Relaxed structures: InIr on amorphous Al2O3

The learned potential PET-MAD made the oxide and the electrode by melting and quenching. DFT then relaxed the atoms toward forces of 0.1 eV/Å.

A periodic stack of oxide and electrode (Al58In30Ir30O87), relaxed in r2SCAN:
205
Lattice="10.5 0 0 0 10.5 0 0 0 28.2233" pbc="T T T"
O 8.814 2.297 0.061
O 0.739 6.574 0.223
O 8.994 5.664 0.331
Al 1.538 2.874 0.375
Al 8.293 10.049 0.449
O 6.346 6.641 0.453
O 8.778 8.228 0.482
O 4.193 10.106 0.595
O 3.252 2.434 0.71
Al 4.588 1.236 0.834
O 0.108 3.846 0.958
O 1.677 9.294 1.012
Al 5.036 5.666 1.124
O 0.812 1.342 1.36
O 3.409 6.197 1.43
Al 7.367 7.691 1.376
O 6.844 9.299 1.546
Al 10.385 5.511 1.551
Al 9.133 2.241 1.822
O 8.467 0.563 1.95
O 5.693 1.272 2.214
O 7.747 3.344 2.435
O 5.734 4.988 2.554
Al 1.961 9.4 2.714
O 1.068 6.101 2.8
Al 6.858 10.495 2.812
Al 2.74 6.397 3.002
O 7.354 6.945 2.981
Al 0.906 1.188 3.138
Al 7.613 5.056 3.064
Al 6.401 2.496 3.241
O 9.358 5.408 3.164
O 10.142 2.433 3.334
O 2.624 0.422 3.368
O 0.353 9.939 3.443
O 2.713 8.057 3.665
O 3.305 5.139 4.072
O 6.071 9.322 4.148
O 7.192 1.194 4.197
Al 5.126 4.882 4.229
O 5.096 3.091 4.27
Al 0.079 6.058 4.275
Al 6.58 7.627 4.393
O 7.06 4.675 4.726
O 5.273 6.55 4.941
O 1.342 1.863 5.013
Al 10.497 2.99 4.979
Al 2.579 0.658 5.142
O 0.387 7.608 5.112
Al 0.064 9.385 5.083
O 0.755 4.644 5.233
Al 2.436 8.123 5.497
Al 2.531 4.864 5.683
Al 5.315 9.97 5.661
O 4.229 0.908 5.751
Al 7.814 1.232 5.83
O 7.571 7.675 5.842
O 1.711 9.721 5.782
O 8.994 2.683 5.864
O 9.194 10.172 5.88
Al 4.881 2.584 5.957
O 4.166 8.689 6.111
Al 7.698 3.918 6.198
O 2.823 6.548 6.287
O 3.748 3.844 6.399
O 6.578 2.548 6.508
Al 4.57 7 6.539
O 6.778 10.365 6.604
Al 8.045 9.136 6.742
O 8.117 5.13 7.323
Al 7.444 6.705 7.48
O 5.709 6.724 7.781
O 8.274 8.154 8.15
In 3.719 3.605 9.107
In 9.2 4.066 9.527
In 6.233 2.166 9.881
Ir 1.28 3.76 10.046
In 2.279 7.912 10.099
In 5.686 6.303 10.257
In 8.748 8.249 10.26
In 1.378 1.193 10.494
In 5.201 10.167 10.836
Ir 3.207 5.539 10.99
Ir 8.044 5.893 11.34
In 0.365 5.865 11.466
Ir 0.239 9.478 11.46
In 8.684 0.592 11.8
Ir 7.913 3.193 11.763
Ir 2.76 9.747 11.998
Ir 6.751 8.357 12.14
Ir 4.273 7.659 12.208
Ir 2.542 3.442 12.323
Ir 10.454 3.155 12.37
In 5.349 3.567 12.473
Ir 9.289 7.649 12.962
Ir 6.369 1.032 13.104
Ir 3.718 1.393 13.086
In 0.928 0.725 13.636
Ir 9.013 4.946 13.635
Ir 3.825 5.431 13.645
In 1.523 7.86 13.611
In 6.484 6.189 13.687
Ir 4.772 9.587 13.838
Ir 1.141 5.144 14.028
In 7.579 9.41 14.491
In 7.966 2.543 14.604
Ir 2.796 3.146 14.898
Ir 0.118 2.951 15.017
Ir 10.243 9.327 15.257
Ir 9.801 6.818 15.369
In 3.973 7.381 15.452
Ir 2.595 9.693 15.457
In 4.941 1.513 15.592
Ir 7.82 5.288 15.88
In 5.108 4.49 16.017
Ir 1.628 1.379 16.424
Ir 2.55 5.35 16.373
Ir 5.277 9.479 16.408
Ir 7.48 7.77 16.796
Ir 1.236 7.818 16.869
Ir 9.544 1.72 16.97
Ir 7.015 2.832 17.154
In 10.477 4.737 17.152
In 7.53 0.056 17.361
In 2.735 3.229 17.981
In 0.269 10.132 17.989
In 3.269 10.189 18.068
In 7.377 5.283 18.443
In 9.581 7.404 18.438
In 5.414 7.748 18.503
In 2.76 6.655 18.695
In 5.263 2.247 19.056
In 9.23 2.874 19.327
O 2.088 5.949 20.677
O 9.695 7.351 20.82
Al 6.531 5.567 20.856
O 5.989 1.82 21.038
O 5.012 4.651 21.297
O 6.721 7.268 21.441
Al 0.596 6.505 21.559
Al 3.515 5.532 21.668
O 7.858 9.715 21.718
O 7.437 4.349 21.797
Al 8.386 8.056 21.821
Al 9.15 3.926 21.928
Al 6.693 0.452 21.986
Al 5.979 3.23 22.271
O 10.433 5.068 22.399
O 3.992 7.054 22.466
Al 5.441 8.064 22.505
O 5.237 9.894 22.567
O 1.194 7.429 22.925
O 7.097 1.746 23.186
O 2.872 4.849 23.179
O 4.362 2.284 23.287
O 8.876 7.528 23.506
O 9.263 3.41 23.648
Al 4.237 0.47 23.652
Al 2.589 6.617 23.913
O 5.901 4.11 23.952
O 6.216 7.427 23.952
O 2.595 0.352 24.058
Al 3.074 3.355 24.145
Al 0.168 4.505 24.247
Al 8.309 2.17 24.402
Al 10.491 7.49 24.364
O 1.355 3.128 24.508
Al 5.728 5.767 24.512
O 2.863 8.197 24.823
Al 5.53 2.485 24.886
O 0.957 6.002 24.855
O 0.247 9.21 24.908
Al 7.771 7.601 24.97
O 5.305 0.651 25.079
O 4.119 6.088 25.13
Al 1.948 9.665 25.089
O 9.61 1.209 25.184
O 7.798 9.393 25.376
O 7.138 2.365 25.676
O 4.013 3.145 25.68
Al 0.349 2.39 25.775
O 6.929 6.143 25.806
Al 9.43 10.025 25.786
Al 4.095 7.64 25.938
O 9.35 7.323 25.996
O 9.992 3.904 26.14
Al 6.28 10.084 26.129
O 5.299 8.717 26.422
O 2.059 9.956 26.847
O 1.119 1.832 27.203
Al 6.581 5.466 27.345
O 3.182 7.46 27.447
O 7.166 0.335 27.492
Al 7.157 2.209 27.464
Al 3.985 3.396 27.467
O 7.42 4.024 27.533
O 9.804 10.176 27.535
Al 9.197 3.995 27.745
O 2.362 4.34 27.713
Al 9.694 7.097 27.691
O 5.402 2.23 27.816
O 4.923 4.891 27.788
Al 0.911 0.213 28.099
Al 2.372 6.046 28.095
Al 3.046 9.133 28.062

A periodic stack of oxide and electrode (Al58In30Ir30O87), relaxed in r2SCAN:
205
Lattice="10.5 0 0 0 10.5 0 0 0 28.0892" pbc="T T T"
O 9.794 0.825 0.094
O 2.455 1.869 0.276
O 7.095 2.419 0.351
O 6.853 7.507 0.537
O 2.185 9.91 0.557
Al 2.178 7.998 0.719
Al 8.182 1.104 0.876
Al 0.293 9.98 0.881
O 4.088 8.065 0.98
O 0.312 3.215 1.122
O 5.111 3.668 1.117
Al 6.944 4.137 1.163
Al 1.437 4.714 1.336
O 2.241 6.402 1.56
Al 2.388 0.886 1.691
O 0.564 8.334 1.665
O 10.38 5.405 2.017
O 6.62 5.588 2.336
Al 7.178 7.243 2.293
O 0.818 0.51 2.405
Al 9.715 3.791 2.378
O 8.543 0.699 2.501
O 7.988 3.654 2.494
Al 4.145 3.386 2.561
O 2.634 4.288 2.726
Al 10.477 7.025 2.691
Al 4.471 8.277 2.68
O 3.65 1.641 2.769
O 8.759 7.387 3.095
O 6.179 8.53 3.051
Al 2.648 6 3.216
Al 9.952 1.033 3.432
O 4.112 6.827 3.65
O 3.633 9.536 3.582
O 10.089 2.797 3.813
Al 7.045 4.584 3.909
O 5.16 3.786 3.962
O 1.208 6.656 3.968
Al 4.175 0.672 4.131
O 5.9 0.542 4.629
O 8.942 5.193 4.593
Al 6.375 9.31 4.702
O 6.721 6.225 4.859
Al 8.431 6.899 4.894
O 9.849 0.255 5.013
O 7.483 3.237 5.136
Al 9.26 3.596 5.204
Al 5.059 6.675 5.23
O 7.844 8.69 5.344
Al 3.335 9.122 5.469
O 3.317 0.394 5.649
O 2.706 3.001 5.608
Al 4.284 3.821 5.565
O 5.028 8.452 5.584
O 9.933 7.548 5.729
Al 6.58 1.858 5.811
Al 1.052 6.799 5.764
Al 9.447 9.229 5.887
O 4.243 5.446 6.058
O 2.185 8.072 6.081
O 0.985 5.227 6.427
O 5.021 2.44 6.464
O 10.213 2.76 6.496
Al 9.493 1.121 6.641
Al 1.389 3.602 6.703
O 7.782 1.121 6.761
Al 3.33 1.728 6.952
O 9.946 10.066 7.357
O 2.283 2.835 8.029
In 3.029 10.373 8.952
In 5.959 8.033 9.126
In 10.338 9.217 9.258
In 6.808 0.308 10.049
Ir 8.3 7.2 10.076
In 2.43 3.492 10.23
In 9.442 4.877 10.748
In 6.313 5.282 10.861
Ir 4.584 9.534 10.904
Ir 1.835 9.528 11.185
In 0.502 1.427 11.39
Ir 8.941 9.869 11.399
In 0.046 7.521 11.528
In 7.504 2.451 11.753
In 3.446 7.188 11.82
Ir 4.033 4.519 12.075
In 6.853 8.126 12.11
In 4.25 1.927 12.573
Ir 6.239 0.126 12.886
Ir 9.884 3.399 12.962
Ir 3.522 9.91 13.209
Ir 7.691 4.716 13.339
Ir 9.039 0.923 13.528
Ir 5.423 6.169 13.518
In 1.799 4.487 13.618
Ir 0.981 10.356 13.62
Ir 9.928 6.138 13.717
Ir 1.587 7.791 13.726
Ir 9.243 8.787 13.787
Ir 7.634 6.968 14.542
Ir 5.51 8.617 14.607
Ir 4.431 3.886 14.667
In 6.829 2.525 14.899
Ir 0.231 2.238 15.076
Ir 4.848 0.638 15.198
Ir 3.572 6.961 15.216
Ir 7.435 10.307 15.195
In 2.702 2.118 15.737
Ir 9.966 10.323 15.72
In 9.169 4.429 15.752
Ir 1.036 6.212 15.752
In 2.526 9.478 15.775
In 6.081 5.529 16.238
In 9.587 7.845 16.551
Ir 6.943 8.217 16.818
In 3.14 4.993 16.965
Ir 4.76 2.919 17.401
Ir 0.758 3.74 17.365
Ir 1.116 0.654 17.462
In 6.393 0.373 17.634
In 9.235 1.694 17.56
Ir 7.295 3.395 17.576
In 4.464 8.104 17.677
Ir 3.773 0.288 18.046
In 0.922 6.331 18.49
In 2.451 2.508 18.989
In 1.706 9.065 18.965
In 7.614 7.082 19.076
In 9.246 4.458 19.171
In 5.635 4.692 19.325
Al 3.781 0.103 20.459
O 7.831 8.435 21.02
O 4.57 1.675 21.146
O 7.546 0.921 21.157
O 2.104 2.689 21.241
O 2.253 10.021 21.171
O 9.761 3.513 21.298
O 9.986 0.719 21.462
O 5.019 9.82 21.601
Al 8.647 9.89 21.649
Al 8.855 2.057 21.689
Al 5.944 0.84 21.872
Al 3.66 2.843 22.028
O 4.096 4.555 22.029
Al 7.394 7.082 22.044
Al 0.825 3.468 22.129
Al 0.802 10.22 22.078
O 5.558 7.139 22.195
O 10.133 8.899 22.363
O 7.213 5.226 22.5
Al 5.448 5.44 22.603
Al 4.736 8.572 22.77
O 1.588 4.778 23.038
O 8.311 2.553 23.334
O 8.196 10.153 23.384
O 6.02 1.474 23.481
Al 8.161 4.295 23.69
O 8.009 7.48 23.656
O 1.126 0.049 23.827
O 0.538 2.713 23.781
O 3.717 2.86 23.83
Al 3.228 4.628 23.831
O 3.264 8.624 23.783
Al 9.289 8.733 23.971
O 4.851 5.384 24.297
O 5.641 8.931 24.255
Al 7.713 1.1 24.352
O 9.59 5.008 24.429
Al 1.758 9.087 24.585
Al 0.693 4.308 24.667
Al 0.421 1.349 24.851
Al 5.005 2.002 24.881
O 0.305 8.135 24.877
Al 6.981 8.077 24.983
O 7.359 4.381 25.292
O 2.268 5.008 25.322
Al 4.203 9.406 25.275
O 9.302 0.875 25.406
O 4.032 0.671 25.486
O 8.34 8.927 25.69
O 6.594 1.1 25.773
Al 5.71 5.053 25.843
O 6.605 6.764 26.135
O 2.575 9.407 26.108
Al 8.951 4.677 26.213
O 1.431 1.518 26.263
O 5.098 3.336 26.264
O 10.43 3.692 26.37
Al 0.164 7.634 26.573
O 5.262 8.979 26.72
O 9.407 6.416 26.792
Al 9.023 10.237 26.807
Al 2.711 5.633 26.896
Al 2.846 0.591 26.996
O 4.447 6.03 27.047
Al 6.052 0.043 27.073
O 1.738 7.12 27.244
Al 7.803 6.632 27.447
O 10.256 9.08 27.444
Al 1.041 2.791 27.578
Al 5.208 7.526 27.737
Al 5.38 2.537 27.85
O 7.712 4.917 27.819
O 4.761 0.896 27.917
O 2.079 4.352 27.854
O 7.551 10.281 27.921

A periodic stack of oxide and electrode (Al58In30Ir30O87), relaxed in r2SCAN:
205
Lattice="10.5 0 0 0 10.5 0 0 0 28.2234" pbc="T T T"
O 8.163 8.549 0.159
O 5.9 0.218 0.4
O 0.422 0.879 0.368
O 5.572 7.587 0.509
O 8.089 2.077 0.592
Al 6.29 6.017 0.62
Al 6.48 9.046 0.73
Al 9.266 7.301 0.786
Al 3.231 6.138 1.232
Al 1.944 1.516 1.324
Al 9.62 1.603 1.274
O 4.8 5.138 1.339
Al 1.801 8.839 1.497
O 7.84 6.431 1.613
Al 6.918 1.077 1.788
O 0.281 7.79 1.75
O 2.942 2.87 1.993
O 3.047 7.722 2.224
O 5.837 2.342 2.286
Al 4.612 3.527 2.285
O 1.978 5.316 2.304
O 2.114 10.452 2.269
O 0.435 2.233 2.445
O 6.764 9.735 2.411
O 8.711 0.941 2.675
Al 0.872 6.529 2.963
O 9.828 5.792 3.349
Al 8.085 6.123 3.28
Al 2.205 3.708 3.408
Al 9.985 1.421 3.787
O 3.959 4.261 3.82
Al 2.174 0.327 4.01
O 7.718 4.548 4
Al 6.681 9.044 3.999
Al 3.423 7.838 4.056
O 7.88 7.623 4.218
O 1.549 7.415 4.327
O 5.291 7.975 4.262
O 2.548 2.004 4.42
Al 9.678 4.47 4.547
O 0.467 0.138 4.563
O 3.196 9.548 4.646
O 1.026 4.386 4.662
O 9.569 2.705 4.865
O 6.705 10.283 5.349
Al 4.211 4.889 5.427
O 3.685 6.605 5.459
O 5.291 2.497 5.684
Al 7.27 4.399 5.737
Al 3.58 2.21 5.895
Al 8.456 7.26 5.898
O 5.833 5.421 5.986
O 8.783 5.486 5.975
Al 5.333 7.246 5.96
Al 1.083 7.464 6.041
O 9.908 8.205 6.051
Al 0.06 9.897 6.197
Al 6.554 1.481 6.29
O 3.108 3.891 6.405
Al 1.391 4.362 6.434
Al 3.26 9.68 6.459
O 7.726 2.856 6.576
Al 9.491 2.321 6.664
O 6.983 7.846 6.69
O 1.616 9.048 6.692
O 9.564 0.612 6.843
O 3.238 0.825 6.825
O 4.689 8.732 6.895
O 1.157 6.015 6.959
Al 6.313 9.494 6.98
O 0.331 3.258 7.213
O 6.458 0.521 7.776
In 0.327 6.219 9.106
In 1.83 3.074 9.61
In 6.368 1.669 9.919
In 2.095 10.38 9.889
In 8.021 7.876 10.194
Ir 0.39 8.456 10.455
Ir 10.144 4.178 10.636
Ir 3.811 1.712 10.701
In 2.922 7.366 11.078
Ir 8.512 2.453 11.183
In 4.371 4.539 11.227
In 9.684 0.135 11.289
Ir 5.692 7.057 11.45
In 7.372 4.878 11.537
In 4.73 9.85 11.64
Ir 1.683 4.321 12.11
In 10.178 6.497 12.153
In 2.23 1.698 12.903
Ir 5.191 2.288 12.921
In 7.179 8.624 13.089
In 1.01 9.089 13.285
In 7.74 1.134 13.403
In 9.815 3.581 13.497
Ir 2.219 6.349 13.576
Ir 7.978 6.19 13.847
Ir 3.733 8.466 13.796
Ir 3.554 4.038 13.862
Ir 10.425 0.945 14.012
In 5.124 6.215 13.963
Ir 5.456 0.013 14.145
In 6.585 3.617 14.843
Ir 0.02 6.805 14.76
Ir 4.169 1.985 15.348
In 1.549 4.722 15.746
Ir 9.057 4.848 15.828
Ir 1.958 8.063 15.809
Ir 8.669 2.197 15.87
In 6.314 8.665 15.948
Ir 3.777 9.874 15.95
In 9.291 10.009 15.925
In 1.521 1.4 16.107
Ir 4.236 4.568 16.35
Ir 6.539 5.861 16.276
Ir 8.621 7.469 16.297
Ir 4.196 7.219 16.638
In 6.232 0.985 16.806
Ir 0.221 6.387 17.439
Ir 3.556 1.037 17.933
Ir 2.414 3.339 17.888
Ir 7.615 3.973 17.884
Ir 2.629 9.103 18.127
Ir 7.887 9.447 18.268
In 10.353 3.889 18.402
In 8.527 1.519 18.534
Ir 5.456 5.867 18.591
In 5.092 3.202 18.687
In 0.042 8.772 18.709
In 2.642 6.21 18.815
In 8.105 6.557 18.807
In 5.281 8.659 18.845
Al 8.074 9.884 20.721
O 10.097 8.922 21.022
O 2.601 6.711 21.252
O 6.8 0.536 21.445
O 9.16 0.719 21.381
Al 7.873 2.016 21.529
O 2.139 9.962 21.501
O 4.301 1.373 21.605
O 6.579 3.294 21.624
O 6.299 5.964 21.558
O 4.793 8.8 21.617
O 0.992 1.741 21.708
O 3.384 3.891 21.7
O 9.089 5.999 21.798
Al 2.952 8.375 21.778
Al 0.268 10.45 21.759
O 7.676 8.488 21.896
Al 2.611 1.139 21.974
Al 4.864 3.068 22.014
Al 7.626 4.851 22.029
Al 9.306 7.717 22.008
O 8.95 3.352 22.052
Al 6.125 7.591 22.06
Al 5.301 10.49 22.104
Al 2.481 5.252 22.296
Al 0.127 3.063 22.525
O 0.784 4.719 22.762
Al 9.835 5.684 23.55
O 10.237 7.458 23.535
O 2.713 8.102 23.531
O 0.374 10.073 23.519
O 5.139 0.033 23.847
O 2.663 1.236 23.772
O 5.018 2.947 23.796
O 7.878 5.324 23.828
O 5.718 7.512 23.82
O 3.32 5.496 23.902
O 0.096 2.439 24.194
Al 1.051 8.475 24.327
Al 4.011 7.077 24.434
Al 1.11 0.831 24.547
Al 4.217 1.524 24.623
Al 4.331 4.275 24.777
Al 6.756 6.336 24.766
O 10.123 5.166 25.302
O 5.313 5.57 25.404
Al 5.242 9.588 25.386
O 1.689 9.722 25.602
O 3.481 3.008 25.663
Al 10.384 3.355 25.717
O 1.412 7.217 25.729
O 4.081 8.234 25.831
O 7.973 6.933 25.956
O 4.463 0.528 26.115
O 6.769 9.371 26.085
O 0.969 1.547 26.234
O 9.743 9.534 26.506
O 8.831 3.507 26.579
Al 8.743 5.41 26.623
Al 2.5 8.291 26.648
Al 8.247 8.685 26.551
Al 2.29 2.623 26.83
O 1.217 4.039 26.88
Al 1.052 5.881 26.87
Al 0.67 10.344 27.068
O 5.805 2.678 27.324
Al 4.864 1.286 27.641
Al 7.396 3.195 27.602
O 7.273 5.001 27.765
O 9.947 6.201 27.768
O 2.461 6.51 27.904
O 1.86 9.219 28.029
O 3.062 1.634 28.084

A periodic stack of oxide and electrode (Al58In30Ir30O87), relaxed in r2SCAN:
205
Lattice="10.5 0 0 0 10.5 0 0 0 27.7148" pbc="T T T"
O 8.118 0.251 0.263
O 7.932 2.862 0.462
Al 4.76 5.018 0.526
Al 7.52 6.917 0.643
O 5.198 3.254 0.748
O 5.749 6.412 0.782
O 3.033 5.169 0.998
O 4.443 0.595 1.112
O 3.598 8.391 1.109
O 0.521 6.257 1.317
Al 1.948 7.497 1.27
Al 2.773 10.067 1.312
Al 0.611 1.981 1.432
O 6.864 8.414 1.649
Al 6.769 3.068 1.712
Al 8.376 0.573 1.933
O 1.438 3.394 1.941
Al 5.159 7.906 1.948
O 2.014 1.021 2.039
O 1.312 9.039 2.026
O 8.274 6.55 2.308
O 6.843 1.368 2.508
O 9.721 1.65 2.481
Al 1.999 4.995 2.53
O 9.076 9.612 2.612
Al 5.232 0.634 2.707
Al 9.943 6.16 2.743
O 6.564 4.333 2.849
O 2.421 6.741 2.888
Al 8.061 8.235 2.97
O 5.085 9.437 3.125
Al 2.59 2.389 3.17
O 5.039 6.86 3.489
Al 0.245 9.121 3.494
O 3.174 4.076 3.582
O 4.178 1.625 3.719
O 0.438 5.068 3.697
O 9.776 7.595 3.875
Al 6.287 5.617 3.968
Al 10.191 1.576 4.181
O 1.353 2.083 4.429
Al 3.22 7.203 4.387
O 7.329 8.264 4.629
O 10.328 10.391 4.689
Al 5.699 9.036 4.755
O 1.689 8.45 4.887
O 8.853 2.187 5.162
Al 3.75 4.443 5.222
O 7.733 5.695 5.186
O 5.906 0.237 5.3
O 5.402 4.98 5.427
Al 0.879 5.103 5.416
Al 4.561 1.595 5.528
O 2.601 5.806 5.463
Al 8.781 7.198 5.483
O 4.185 8.389 5.466
Al 7.301 1.298 5.83
O 6.142 2.603 5.937
O 3.086 0.574 6.095
O 3.423 2.957 6.056
O 10.378 6.332 6.133
Al 2.832 9.365 6.081
Al 1.829 2.062 6.204
Al 6.93 4.252 6.178
O 0.682 3.647 6.37
Al 0.706 7.85 6.404
O 9.607 8.596 6.439
Al 9.723 10.359 6.423
Al 9.659 2.769 6.788
O 0.278 1.266 6.888
O 8.21 0.441 6.979
O 8.248 3.728 7.262
O 1.887 8.665 7.385
In 7.95 7.318 9.283
In 3.962 4.323 9.518
In 5.907 0.711 9.579
In 1.674 9.078 9.568
In 2.137 1.975 9.655
In 8.082 3.793 9.712
In 9.203 0.05 10.23
In 4.911 8.029 10.215
In 0.304 5.349 10.278
Ir 6.132 5.667 10.355
Ir 10.082 8.018 10.707
Ir 10.208 2.546 10.882
Ir 3.576 10.338 10.863
Ir 7.516 1.814 11.525
Ir 2.012 3.897 11.729
Ir 8.534 5.968 11.662
Ir 6.187 9.87 11.998
In 4.775 1.939 12.139
Ir 4.489 4.628 12.224
Ir 1.613 1.224 12.281
Ir 6.964 4.139 12.354
Ir 1.375 9.181 12.375
In 2.373 6.442 12.464
Ir 8.808 9.316 12.713
Ir 3.989 8.54 12.815
In 6.464 7.285 12.947
Ir 9.639 1.118 13.073
In 10.244 4.122 13.305
Ir 10.219 7.235 13.267
In 3.06 0.143 14.296
Ir 7.88 2.647 14.258
In 3.021 3.8 14.305
Ir 8.133 5.466 14.355
In 6.922 10.439 14.473
Ir 5.738 4.513 14.57
Ir 1.023 2.074 14.727
Ir 1.784 8.014 14.657
Ir 8.362 7.986 15.033
In 4.49 7.815 15.368
In 10.31 10.099 15.416
Ir 0.027 6.28 15.702
In 5.906 2.416 16.179
Ir 1.348 4.198 16.414
Ir 6.441 6.192 16.42
Ir 4.883 10.481 16.353
In 9.536 2.73 16.482
Ir 4.117 4.524 16.698
Ir 2.488 9.542 16.719
Ir 2.486 6.55 16.754
Ir 7.913 0.649 16.887
In 2.72 1.85 16.974
In 6.858 8.704 17.194
In 8.772 5.669 17.603
In 0.559 8.026 17.829
In 6.113 4.256 18.537
In 4.567 6.908 18.521
In 9.361 10.117 18.787
In 6.372 1.151 19.047
In 2.048 4.67 18.98
In 4.007 9.867 18.96
O 9.341 6.048 20.05
O 10.389 0.591 20.641
O 2.802 0.494 20.832
Al 10.091 7.411 20.92
O 1.164 8.385 21.135
Al 8.929 4.841 21.239
Al 1.271 10.174 21.182
O 7.745 1.815 21.255
O 10.062 3.454 21.439
Al 9.441 1.751 21.533
O 7.233 4.5 21.567
Al 3.479 1.81 21.743
O 4.857 2.966 21.704
O 8.931 8.334 21.799
Al 6.603 2.901 21.959
Al 1.081 4.273 22.025
O 0.666 6.111 21.975
O 6.165 7.351 22.037
O 2.491 3.229 22.207
Al 2.01 7.289 22.403
O 3.274 5.915 22.541
O 3.49 8.374 22.605
Al 3.986 4.257 22.705
Al 7.449 8.501 22.673
Al 7.102 5.942 22.816
O 8.873 5.652 22.876
Al 4.67 7.033 23.008
O 1.46 10.397 22.986
O 3.99 0.939 23.297
O 9.435 1.19 23.289
O 5.535 5.21 23.298
O 6.97 10.016 23.273
Al 3.145 9.892 23.377
O 6.562 2.241 23.718
O 0.662 4.456 23.808
Al 10.36 6.1 23.799
Al 7.743 0.887 23.898
Al 0.361 0.615 24.15
O 7.438 7.376 24.1
O 1.11 7.479 24.07
Al 4.917 1.987 24.413
O 4.195 3.584 24.406
O 4.833 6.961 24.857
O 3.082 9.304 25.043
O 1.007 2.003 25.085
Al 5.051 5.125 25.104
Al 0.272 3.632 25.292
O 9.736 5.956 25.472
Al 1.471 8.502 25.525
Al 6.453 7.455 25.551
O 0.573 10.072 25.569
O 8.021 0.655 25.65
O 9.078 3.325 25.83
O 6.697 5.425 25.834
O 4.738 1.22 26.043
Al 8.364 4.964 26.159
O 5.736 9.231 26.219
Al 4.152 9.975 26.268
Al 1.409 1.037 26.566
O 4.106 4.836 26.59
O 0.969 4.581 26.685
Al 7.403 9.761 26.726
O 7.689 7.977 26.843
Al 8.694 1.823 26.985
O 1.28 7.523 27.034
Al 0.042 6.129 27.177
O 2.618 10.357 27.248
O 2.651 2.458 27.254
Al 2.551 4.226 27.257
O 0.008 1.561 27.557
Al 4.295 1.929 27.656
O 8.783 5.74 27.697
